Relaxed point defects in Zn2Si2AsP3 (C2)

Each is one defect in a periodic cell, named by the atoms that it adds and removes. Nearby atoms may have rearranged, and its site needn't be the most stable one. Unless it was free, the lattice is the bulk crystal's, which may come from another functional.

One interstitial H atom (As6HP18Si12Zn12, charge +1), loosely relaxed in r2SCAN:
49
Lattice="3.4508 -8.1354 4.8595 3.4508 8.1354 4.8595 -4.9675 0 9.6847" pbc="T T T"
H 0.313 0.6 3.386
P 1.338 1.548 3.438
P 1.164 -4.033 3.538
Zn -1.07 -0.315 4.407
Zn 1.628 -2.728 5.448
Zn 1.598 2.722 5.523
P -0.162 -1.38 6.21
Si 4.039 -5.261 6.596
Si 4.021 0.072 6.7
Si 4.035 5.481 6.71
P 2.201 6.697 7.237
P 2.231 -4.108 7.257
P 2.213 1.29 7.263
Si 0.429 -5.353 7.799
Si 0.398 5.471 7.824
Si 0.415 0.078 7.853
P -1.322 -4.056 8.396
P 4.609 -1.309 8.395
P -1.329 1.401 8.382
Zn -3.106 -0.009 9.029
Zn 2.827 2.701 9.047
Zn 2.824 -2.711 9.054
As 0.942 -6.625 9.698
As 0.983 -1.249 9.693
As 0.987 4.167 9.682
Zn -0.863 -2.726 10.301
Zn 5.072 -0.003 10.315
Zn -0.859 2.705 10.297
P 3.255 -4.023 10.982
P -2.657 -1.314 10.955
P 3.301 1.404 10.969
Si 1.574 0.075 11.533
Si 1.529 -5.345 11.565
Si 1.522 5.448 11.576
P -0.271 -4.115 12.105
P -0.219 1.312 12.087
P -0.255 6.721 12.106
Si -1.968 0.039 12.625
Si -2.064 -5.356 12.659
Si -2.061 5.512 12.672
P 2.141 -1.299 13.234
Zn 0.35 -2.696 13.874
Zn 0.338 2.691 13.915
As -1.497 -6.673 14.511
As -1.504 -1.243 14.521
As -1.512 4.174 14.526
Zn 2.568 -0.014 15.177
P 0.836 -3.974 15.8
P 0.79 1.393 15.831

One interstitial H atom (As6HP18Si12Zn12, charge -1), loosely relaxed in r2SCAN:
49
Lattice="3.4508 -8.1354 4.8595 3.4508 8.1354 4.8595 -4.9675 0 9.6847" pbc="T T T"
P 1.156 -4.049 3.517
P 1.172 1.299 3.593
Zn -0.661 -0.048 4.185
As 3.498 -6.552 4.993
Zn 1.558 -2.721 5.429
Zn 1.629 2.648 5.485
P -0.21 -1.317 6.134
Si 4.019 0.042 6.713
Si 4.013 5.464 6.686
Si 4.11 -5.099 7.067
P 2.08 -4.091 7.237
P 2.205 6.7 7.235
P 2.218 1.263 7.299
Si 0.365 -5.361 7.811
Si 0.402 0.047 7.837
Si 0.408 5.472 7.808
H 4.422 -4.237 8.289
P 4.608 -1.328 8.4
P -1.331 1.381 8.377
Zn 2.795 -2.751 9.04
Zn -3.183 0.045 9.079
Zn 2.828 2.688 9.075
As 0.963 -6.679 9.667
As 0.947 -1.273 9.697
As 0.984 4.172 9.68
Zn -0.9 -2.763 10.297
Zn 5.129 0.03 10.295
Zn -0.844 2.673 10.299
P -2.59 4.116 10.922
P 3.267 -4.058 10.981
P -2.666 -1.341 10.957
P 3.263 1.367 10.992
Si 1.525 -5.374 11.541
Si 1.516 0.053 11.537
Si 1.505 5.493 11.552
P -0.282 -4.152 12.097
P -0.284 1.271 12.117
P -0.271 6.749 12.129
Si -2.062 5.477 12.642
Si -2.052 -5.408 12.731
Si -2.075 0.014 12.673
P 2.119 -1.327 13.226
P 2.072 4.084 13.231
Zn 0.345 -2.744 13.878
Zn 0.308 2.674 13.924
As -1.505 -1.29 14.537
As -1.516 4.156 14.518
Zn 2.572 -0.021 15.168
P 0.783 1.383 15.854

One interstitial H atom (As6HP18Si12Zn12, atomic moments summing to 0.3 μB), loosely relaxed in r2SCAN:
49
Lattice="3.4508 -8.1354 4.8595 3.4508 8.1354 4.8595 -4.9675 0 9.6847" pbc="T T T"
P 1.385 1.577 3.439
P 1.164 -4.02 3.534
H 0.352 0.582 3.481
Zn -1.06 -0.324 4.389
Zn 1.617 -2.715 5.447
Zn 1.591 2.718 5.517
P -0.175 -1.376 6.204
Si 4.034 -5.266 6.619
Si 4.019 0.071 6.705
Si 4.036 5.502 6.708
P 2.205 6.705 7.239
P 2.221 -4.102 7.252
P 2.216 1.291 7.262
Si 0.426 -5.345 7.801
Si 0.411 0.085 7.843
Si 0.408 5.491 7.814
P -1.323 -4.056 8.394
P 4.616 -1.312 8.398
P -1.334 1.401 8.377
Zn -3.107 -0.01 9.032
Zn 2.83 2.701 9.046
Zn 2.831 -2.72 9.055
As 0.928 -6.647 9.686
As 0.983 -1.249 9.682
As 0.982 4.172 9.674
Zn -0.866 -2.721 10.301
Zn 5.074 0 10.316
Zn -0.864 2.705 10.3
P 3.248 -4.032 10.985
P -2.653 -1.305 10.968
P 3.302 1.406 10.967
Si 1.522 -5.359 11.544
Si 1.571 0.073 11.525
Si 1.517 5.451 11.568
P -0.269 -4.117 12.1
P -0.215 1.319 12.087
P -0.265 6.722 12.1
Si -1.954 0.037 12.639
Si -2.065 -5.358 12.66
Si -2.06 5.493 12.674
P 2.136 -1.307 13.216
Zn 0.351 -2.691 13.869
Zn 0.338 2.697 13.913
As -1.494 -6.67 14.515
As -1.497 -1.255 14.529
As -1.515 4.161 14.534
Zn 2.551 -0.03 15.162
P 0.824 -3.977 15.797
P 0.78 1.396 15.835
